Relaxed structures: amorphous Hf35Zr29Al20Si16 oxynitride with 30% N

A learned potential made each cell by melting and quenching, and DFT then relaxed it at 0 K.

A cell of the glass, with its volume free (Al7Hf14N19O44Si6Zr11), relaxed in r2SCAN+rVV10:
101
Lattice="10.8084 0 0 0 10.8084 0 0 0 10.8084" pbc="T T T"
Zr 7.021 7.457 0.054
Al 3.463 9.282 0.353
O 7.578 3.803 0.511
O 1.692 3.065 0.614
Al 9.853 6.624 0.645
O 5.542 8.977 0.609
O 3.552 0.197 0.914
O 2.091 5.534 0.921
Si 9.104 3.701 0.992
O 0.258 0.723 1.183
Si 9.4 0.921 1.169
Zr 5.975 4.676 1.199
O 8.719 7.888 1.193
O 6.315 1.11 1.257
N 4.43 3.547 1.734
O 9.809 5.065 1.684
N 3.154 8.027 1.656
O 8.729 10.402 1.764
Si 1.993 6.884 1.904
O 0.328 7.25 1.907
N 9.283 2.394 2.049
N 6.095 6.628 1.982
Al 4.919 8.022 2.127
Zr 4.594 1.469 2.151
Hf 2.573 3.939 2.338
N 2.494 1.958 2.948
Hf 9.25 8.848 2.996
O 7.25 4.433 3.157
Zr 0.548 1.309 3.312
O 5.34 9.142 3.321
N 2.002 5.934 3.366
Al 7.039 6.182 3.445
O 8.663 6.858 3.52
O 0.195 9.911 3.479
Hf 10.679 5.927 3.69
Hf 8.728 3.221 4.019
O 0.231 3.452 4.017
N 4.939 1.173 4.152
O 9.519 1.296 4.336
O 8.049 9.793 4.32
O 3.268 4.057 4.511
N 10.493 7.696 4.743
Hf 5.966 10.318 4.665
Si 2.823 5.625 4.865
Si 0.642 9.084 4.872
Zr 3.246 2.012 4.959
O 6.67 6.852 5.02
O 2.208 8.897 5.027
O 1.549 0.832 5.065
O 9.489 4.953 5.097
N 4.051 6.578 5.396
O 7.555 2.616 5.462
Hf 8.597 6.874 5.825
Zr 8.846 0.269 5.936
O 1.44 5.536 5.892
Al 3.52 8.24 5.94
O 4.888 9.382 6.111
O 10.749 9.956 6.117
Hf 0.351 3.703 6.232
Al 5.662 6.163 6.365
O 6.918 0.161 6.46
O 10.119 2.003 6.719
N 2.037 2.662 6.741
O 8.203 8.782 6.755
N 7.441 5.366 6.905
Hf 6.561 3.414 7.028
Zr 1.113 0.672 7.134
O 4.732 2.065 7.103
N 4.878 4.789 7.514
O 2.712 7.724 7.525
N 9.704 6.871 7.615
O 5.585 7.426 7.711
Zr 6.35 9.363 7.712
N 2.785 10.484 7.792
Zr 0.9 6.5 7.874
O 9.43 0.06 8.023
Hf 3.389 3.476 8.034
N 10.703 4.407 8.101
Al 4.219 0.781 8.301
Hf 9.436 8.828 8.359
N 7.881 3.157 8.467
Hf 8.744 5.132 8.506
O 0.722 8.598 8.555
Si 2.348 9.091 8.728
Zr 9.525 2.064 8.822
Hf 4.217 6.398 8.839
N 2.476 5.173 8.88
N 5.651 10.775 9.039
O 0.762 1.468 9.113
O 3.447 1.975 9.446
N 7.698 8.933 9.493
O 3.598 8.303 9.621
O 0.179 6.383 10.098
Hf 1.022 4.559 10.201
O 1.989 9.898 10.227
O 5.529 5.965 10.304
O 8.427 6.102 10.279
O 9.964 3.534 10.411
O 8.742 0.986 10.475
Hf 1.927 1.119 10.725
Zr 6.799 10.642 10.656

A cell of the glass, with its volume free (Al8Hf12N18O43Si6Zr11), relaxed in r2SCAN+rVV10:
98
Lattice="10.5594 0 0 0 10.5594 0 0 0 10.5594" pbc="T T T"
N 6.769 5.419 0.008
N 8.169 3.13 0.132
O 1.839 3.987 0.173
O 1.009 9.902 0.306
O 2.996 1.661 0.547
O 1.571 7.184 0.506
Hf 3.877 3.579 0.839
O 9.15 6.403 0.78
O 8.413 0.355 0.902
O 5.83 0.018 1.151
O 0.429 1.808 1.328
Zr 6.983 1.79 1.397
O 3.437 8.95 1.533
Zr 8.166 4.734 1.592
Al 1.012 3.459 1.716
Al 4.387 7.342 1.71
O 3.898 5.489 1.794
Hf 0.225 6.738 1.917
N 9.673 8.814 1.946
O 10.313 4.612 2.047
Zr 7.422 9.336 1.986
O 5.995 7.91 2.08
Hf 0.568 10.521 2.343
O 5.117 2.76 2.432
O 2.542 3.229 2.574
N 6.832 5.472 2.945
O 7.801 2.984 2.974
O 2.365 0.505 3.206
O 7.191 0.541 3.304
Si 3.389 5.612 3.4
O 1.752 5.734 3.384
O 1.209 8.778 3.411
Zr 3.713 1.969 3.717
N 4.054 7.19 3.655
Hf 3.213 9.146 3.662
O 10.004 6.644 3.835
O 9.928 0.39 3.901
Hf 6.276 7.132 4.003
N 7.653 8.654 3.982
O 4.741 10.404 4.148
Zr 9.677 8.589 4.188
Hf 6.295 4.101 4.267
O 4.163 4.504 4.325
Hf 8.472 1.686 4.557
Al 0.509 5.531 4.814
Al 6.43 9.955 4.755
O 5.472 2.264 5.004
O 0.674 3.811 5.136
O 8.012 3.589 5.433
N 6.751 5.771 5.721
O 5.791 8.395 5.776
O 3.017 8.925 5.784
N 7.551 0.369 5.897
O 1.464 6.558 5.938
N 3.051 1.844 5.987
O 9.572 5.75 6.175
O 10 8.773 6.206
O 9.707 1.774 6.317
Si 4.648 2.286 6.416
Si 8.132 4.939 6.416
Hf 1.053 2.536 6.543
Al 2.828 7.379 6.582
Al 5.882 6.973 6.814
O 1.068 0.344 6.886
O 4.161 6.298 7.017
Zr 2.969 10.489 7.049
O 5.095 0.818 7.178
Hf 9.513 10.472 7.161
N 4.958 3.623 7.317
Si 6.776 0.662 7.381
Zr 0.132 7.045 7.51
O 2.315 4.545 7.746
Si 3.901 4.809 7.84
N 8.082 4.617 8.098
O 2.113 7.975 8.143
N 7.29 1.988 8.184
O 7.311 9.886 8.161
N 0.609 2.816 8.575
N 6.36 7.077 8.564
O 9.407 8.175 8.718
Hf 9.027 2.697 8.897
N 10.446 5.742 8.97
O 2.692 0.165 9.079
N 9.849 0.569 9.096
Zr 6.315 3.667 9.105
Al 1.168 4.484 9.14
Al 6.403 8.804 9.19
O 4.788 9.5 9.205
Hf 8.403 6.332 9.443
N 4.43 4.926 9.46
Si 5.479 6.233 9.828
Zr 1.178 1.336 9.958
Zr 2.612 8.543 10.164
Zr 9.433 9.506 10.344
Hf 4.502 0.58 10.399
N 5.412 2.374 10.452
O 4.436 7.312 10.488
O 7.553 8.551 10.515

A cell of the glass, with its volume free (Al7Hf14N19O44Si6Zr11), relaxed in r2SCAN+rVV10:
101
Lattice="10.7836 0 0 0 10.7836 0 0 0 10.7836" pbc="T T T"
O 10.485 3.653 0.027
Al 3.496 9.518 0.007
Si 9.441 10.59 0.048
Hf 7.121 2.227 0.129
O 4.161 4.167 0.109
O 9.624 6.46 0.154
O 6.679 4.277 0.254
Al 0.318 5.285 0.339
N 10.419 1.167 0.489
N 10.166 9.138 0.474
N 7.846 0.134 0.645
O 5.247 9.327 0.663
O 3.007 0.262 0.777
Zr 4.148 2.043 0.768
Zr 3.274 5.764 1.006
O 2.209 2.589 1.233
O 2.642 8.342 1.161
Si 10.073 2.645 1.301
O 7.521 7.333 1.448
Al 9.23 7.87 1.361
O 8.493 2.993 1.598
N 1.418 5.216 1.816
Zr 7.682 5.262 1.773
Al 6.019 8.253 1.789
Hf 1.357 0.85 1.888
N 5.805 1.722 2.071
N 4.687 7.075 2.2
N 0.089 2.478 2.75
N 9.434 5.258 2.677
Si 3.347 8.16 2.7
Hf 7.35 0.348 2.753
O 10.029 7.976 2.904
N 4.024 4.216 2.993
O 6.598 9.32 3.052
Zr 2.034 3.555 3.19
Hf 0.38 6.239 3.339
O 6.583 4.924 3.388
O 1.139 10.222 3.435
O 2.612 1.536 3.481
N 3.96 9.496 3.534
Zr 5.658 3.032 3.649
N 2.548 7.025 3.703
O 9.11 10.582 3.692
O 7.827 2.15 3.968
Zr 9.457 3.62 3.962
Hf 4.762 6.038 3.997
N 0.676 4.581 4.487
Zr 10.538 9.191 4.492
Al 5.539 9.33 4.643
Zr 2.81 10.706 4.663
O 6.636 10.78 5.092
O 0.145 7.299 5.155
N 5.671 7.558 5.164
Zr 8.713 0.941 5.476
N 5.028 2.412 5.478
O 10.267 2.14 5.55
O 3.663 5.549 5.662
O 9.026 4.39 5.816
Zr 2.096 6.996 5.813
O 1.91 9.035 5.782
O 4.412 10.147 6.099
O 9.6 9.967 6.223
O 6.478 5.198 6.277
Hf 0.424 3.934 6.428
N 2.351 3.153 6.498
Si 6.455 6.838 6.466
O 1.849 0.462 6.597
Hf 4.272 3.957 6.684
Hf 5.682 0.969 6.759
O 7.573 1.985 6.781
O 7.841 7.615 6.864
O 1.156 5.664 7.195
Si 2.356 1.782 7.433
Hf 7.924 3.917 7.466
Zr 2.903 9.716 7.621
N 2.964 7.536 7.82
Hf 8.591 9.196 7.817
O 3.843 1.219 7.874
O 6.943 10.377 7.917
O 5.62 6.868 7.956
O 5.854 3.552 8.116
O 9.977 3.684 8.053
O 3.666 4.837 8.433
Al 2.277 5.902 8.522
O 10.008 7.802 8.614
O 1.328 1.903 8.682
Si 4.421 7.654 8.738
O 7.701 5.473 8.915
N 4.489 9.303 9.08
O 9.543 10.782 9.145
Hf 10.243 2.096 9.276
O 8.229 2.481 9.324
Al 8.617 6.881 9.411
Hf 5.519 4.978 9.465
O 1.925 9.592 9.527
O 7.685 8.421 9.601
Hf 6.299 10.159 9.891
Hf 0.665 8.158 9.987
N 5.499 1.279 10.137
N 1.55 6.238 10.149
O 4.47 6.727 10.123

A cell of the glass, with its volume free (Al8Hf13N18O43Si6Zr10), relaxed in r2SCAN+rVV10:
98
Lattice="10.6844 0 0 0 10.6844 0 0 0 10.6844" pbc="T T T"
Hf 7.179 1.04 0.038
O 3.566 0.138 0.076
Zr 1.746 9.833 0.088
Si 1.645 3.204 0.345
O 7.92 5.691 0.434
O 10.569 9.355 0.465
N 10.598 6.435 0.604
O 1.121 1.776 0.946
N 6.739 9.55 0.91
O 8.805 0.705 1.25
O 9.515 3.443 1.167
O 6.241 2.275 1.364
N 1.902 4.471 1.453
Hf 8.922 9.374 1.58
O 4.644 4.14 1.719
O 2.326 7.196 1.723
Zr 3.828 0.5 2.01
Al 7.547 6.315 1.997
Hf 10.408 1.441 2.377
Si 6.154 8.794 2.368
N 2.202 10.187 2.445
O 4.647 9.378 2.479
Si 8.881 3.862 2.583
Zr 0.334 6.467 2.632
N 6.045 7.124 2.611
O 7.421 4.565 2.683
N 8.969 7.499 2.714
Al 5.921 3.506 2.846
O 3.314 2.151 3.022
O 10.157 10.283 3.096
Hf 3.129 4.207 3.191
Zr 2.911 8.372 3.225
O 9.939 4.833 3.346
O 8.924 2.495 3.449
N 7.217 9.473 3.561
O 0.973 8.091 3.878
O 0.683 2.127 4.045
O 1.925 5.661 4.137
O 6.14 2.303 4.177
N 5.046 4.663 4.197
Si 8.295 8.213 4.17
Al 0.114 9.477 4.552
Hf 5.621 6.534 4.663
N 4.259 0.035 4.946
Zr 6.276 0.345 4.886
Zr 2.512 1.221 4.878
O 4.218 7.96 4.867
O 7.634 6.928 4.982
O 2.911 3.295 5.107
Zr 10.001 3.46 5.196
N 9.308 8.874 5.328
O 1.04 10.548 5.624
Al 1.314 6.002 5.805
Hf 5.913 3.632 5.886
N 8.04 3.753 5.935
N 10.299 5.339 6.051
Al 4.58 9.232 6.329
N 6.462 9.718 6.511
N 6.147 5.657 6.624
Si 2.857 3.372 6.734
Hf 8.345 5.79 6.684
O 1.649 7.431 6.671
O 6.503 1.708 6.832
O 9.004 0.653 6.993
N 2.358 1.771 7.039
N 10.444 2.721 7.144
O 1.882 4.639 7.051
Hf 8.486 9.33 7.083
O 4.357 3.567 7.303
Hf 0.433 0.708 7.425
O 4.206 7.889 7.467
Hf 8.396 2.496 7.645
Al 0.185 4.486 7.834
O 4.298 10.446 7.761
O 8.682 7.437 7.909
Al 6.002 0.329 7.951
Al 2.603 7.513 8.093
O 10.264 9.567 8.198
O 8.932 4.539 8.383
Zr 5.215 6.217 8.407
Zr 3.438 1.188 8.85
O 0.23 6.021 8.865
O 3.236 6.031 9.009
O 7.191 10.115 9.092
O 1.499 0.44 9.173
Hf 10.294 7.922 9.387
N 5.497 1.562 9.457
O 5.845 4.71 9.535
O 6.034 7.664 9.537
O 8.308 2.171 9.603
N 1.776 8.163 9.627
O 0.734 3.857 9.81
Si 6.999 8.774 10.093
O 3.096 2.885 10.227
Hf 9.478 4.881 10.353
O 8.523 8.299 10.427
Hf 5.079 3.317 10.571
Zr 1.842 6.071 10.6

A cell of the glass, with its volume free (Al7Hf13N19O42Si6Zr11), relaxed in r2SCAN+rVV10:
98
Lattice="10.638 0 0 0 10.638 0 0 0 10.638" pbc="T T T"
Al 7.223 5.735 0.113
N 6.671 7.495 0.168
O 0.48 1.05 0.271
Hf 7.244 1.501 0.318
O 0.645 3.818 0.405
O 5.751 4.83 0.491
O 3.448 0.951 0.631
Al 0.239 7.325 0.742
N 1.328 8.886 0.724
O 6.184 10.319 0.873
O 8.459 5.209 1.218
Zr 7.937 9.016 1.196
Hf 2.062 4.972 1.273
Hf 10.14 2.438 1.452
Hf 5.073 8.053 1.535
Zr 1.784 0.142 1.586
N 6.002 2.239 1.867
Al 5.441 3.939 1.924
O 8.415 1.617 2.065
O 3.681 3.885 2.14
Zr 4.826 0.576 2.309
N 3.826 6.57 2.311
N 3.718 9.396 2.35
N 0.732 6.448 2.36
Hf 2.215 7.948 2.513
O 9.307 9.255 2.59
O 6.659 8.327 2.75
O 0.334 1.161 2.768
Si 8.325 5.122 2.825
O 1.296 3.58 3.126
O 6.766 4.532 3.135
O 9.437 3.86 3.187
O 1.262 9.547 3.321
O 3.052 1.1 3.4
Zr 7.156 2.042 3.742
N 8.721 6.461 3.708
N 6.106 0.25 3.874
Hf 3.157 3.175 4.041
Zr 10.082 10.384 4.032
Si 4.042 6.523 4.058
Al 10.481 6.576 4.056
Si 0.094 3.719 4.269
O 5.627 6.679 4.445
O 5.151 2.898 4.574
O 8.716 1.033 4.696
N 2.985 7.741 4.692
Hf 2.812 9.906 4.718
Hf 7.481 7.691 4.85
N 3.557 5.126 4.924
O 0.462 5.136 4.968
O 7.638 3.392 5.322
O 10.552 2.611 5.382
Hf 6.127 4.837 5.382
O 9.129 8.975 5.444
O 0.478 7.449 5.542
Si 5.811 10.538 5.49
N 1.063 10.309 5.841
O 2.777 2.504 5.874
N 4.17 0.115 5.958
Hf 2.075 6.264 6.044
O 6.494 9.148 6.098
N 7.375 6.18 6.261
N 6.624 1.078 6.504
Hf 4.814 2.135 6.537
Zr 8.787 2.065 6.5
Al 10.623 8.897 6.473
O 5.509 3.966 7.129
Zr 1.883 1.157 7.19
O 8.984 3.828 7.585
Al 7.208 10.129 7.564
Al 8.179 5.411 7.68
O 8.689 0.413 7.858
N 2.506 6.938 7.919
N 0.177 1.83 8.123
O 1.3 4.608 8.082
O 3.69 2.037 8.226
O 9.475 6.348 8.417
O 7.819 8.474 8.401
N 10.55 8.895 8.377
O 5.063 6.221 8.574
O 5.763 10.009 8.627
N 2.357 10.442 8.752
Si 9.285 7.869 8.901
Zr 10.412 3.572 9.007
Si 2.159 5.657 9.014
Hf 5.781 7.945 9.054
Zr 5.189 4.297 9.162
O 7.271 5.023 9.155
Hf 10.174 0.201 9.29
Zr 2.138 8.503 9.377
Zr 4.225 0.509 9.473
O 5.839 2.195 9.664
O 3.232 4.694 9.895
O 4.143 8.565 10.186
O 8.99 2.549 10.312
N 1.439 6.385 10.369
O 8.554 10.496 10.505
O 9.348 7.807 10.596

A cell of the glass, with its volume free (Al8Hf12N18O43Si6Zr11), relaxed in r2SCAN+rVV10:
98
Lattice="10.6597 0 0 0 10.6597 0 0 0 10.6597" pbc="T T T"
Al 0.238 3.09 0.066
Hf 6.859 0.662 0.192
N 3.998 6.476 0.168
Al 2.491 7.549 0.358
N 1.023 1.41 0.625
Al 4.629 2.529 0.648
O 6.412 2.555 0.943
O 4.379 0.82 1.021
Zr 7.536 4.313 1.15
Zr 9.761 10.547 1.273
O 0.757 3.918 1.548
Si 8.635 7.514 1.593
O 3.62 3.383 1.743
O 4.975 8.75 1.82
Zr 3.38 9.992 1.927
Hf 4.855 6.701 1.972
O 8.867 5.878 2.058
N 7.498 10.648 2.109
O 2.416 7.946 2.198
N 9.746 8.581 2.218
Hf 1.928 2.434 2.292
N 6.122 5.156 2.422
O 7.176 7.616 2.374
O 8.65 3.239 2.605
O 1.716 0.259 3.016
O 9.881 0.794 3.217
Hf 10.248 4.562 3.155
N 3.518 5.792 3.26
Hf 6.319 9.333 3.268
Zr 7.72 1.597 3.44
O 0.609 6.42 3.353
Si 2.235 6.824 3.458
O 5.773 2.139 3.612
Zr 4.649 4.015 3.675
Al 10.294 7.991 3.847
O 4.361 10.028 3.803
O 3.249 2.163 3.911
O 0.926 3.224 4.018
Si 0.452 0.213 4.081
Hf 7.323 6.036 4.096
O 5.974 7.681 4.507
O 0.337 9.395 4.726
Hf 4.712 0.999 4.919
N 6.263 4.449 4.927
N 9.224 4.699 4.905
O 8.992 7.352 4.851
O 2.107 7.488 4.948
O 6.658 10.569 4.872
O 0.675 1.111 5.438
O 8.362 1.65 5.363
Al 2.098 2.531 5.378
O 3.449 3.828 5.56
O 3.033 1.063 6.122
Zr 9.721 2.907 6.145
O 4.135 6.282 6.146
O 7.017 6.306 6.366
Si 6.739 4.611 6.544
Zr 9.263 6.097 6.532
Hf 5.362 7.833 6.455
O 5.619 1.594 6.608
O 1.127 3.319 6.733
Si 3.993 4.762 6.751
Zr 1.769 10.272 6.81
Zr 2.197 7.067 6.893
Hf 7.403 0.584 6.992
N 3.479 8.832 7.194
N 8.243 4.163 7.273
N 0.448 5.845 7.405
O 6.248 9.416 7.38
N 5.389 4.196 7.523
O 0.824 8.526 7.558
N 9.259 1.679 7.779
Si 1.323 4.468 7.955
N 2.908 5.149 7.994
O 8.781 7.149 8.221
O 8.544 9.819 8.165
Al 5.071 2.231 8.269
O 1.05 0.467 8.414
O 5.638 7.165 8.477
O 3.992 0.788 8.686
N 6.692 1.591 8.858
Hf 7.306 8.312 8.937
Al 9.735 0.269 8.95
Hf 8.213 2.938 8.987
Zr 4.326 9.616 9.027
Zr 10.466 7.818 9.247
O 0.881 3.717 9.274
Hf 4.88 5.276 9.441
O 4.432 3.235 9.724
O 6.751 4.821 10.019
Al 1.481 0.004 10.121
O 6.151 9.553 10.085
N 10.572 9.652 10.155
O 1.081 6.852 10.317
N 8.792 0.961 10.459
N 2.816 9.37 10.523
O 9.205 3.679 10.603
O 8.426 7.694 10.642
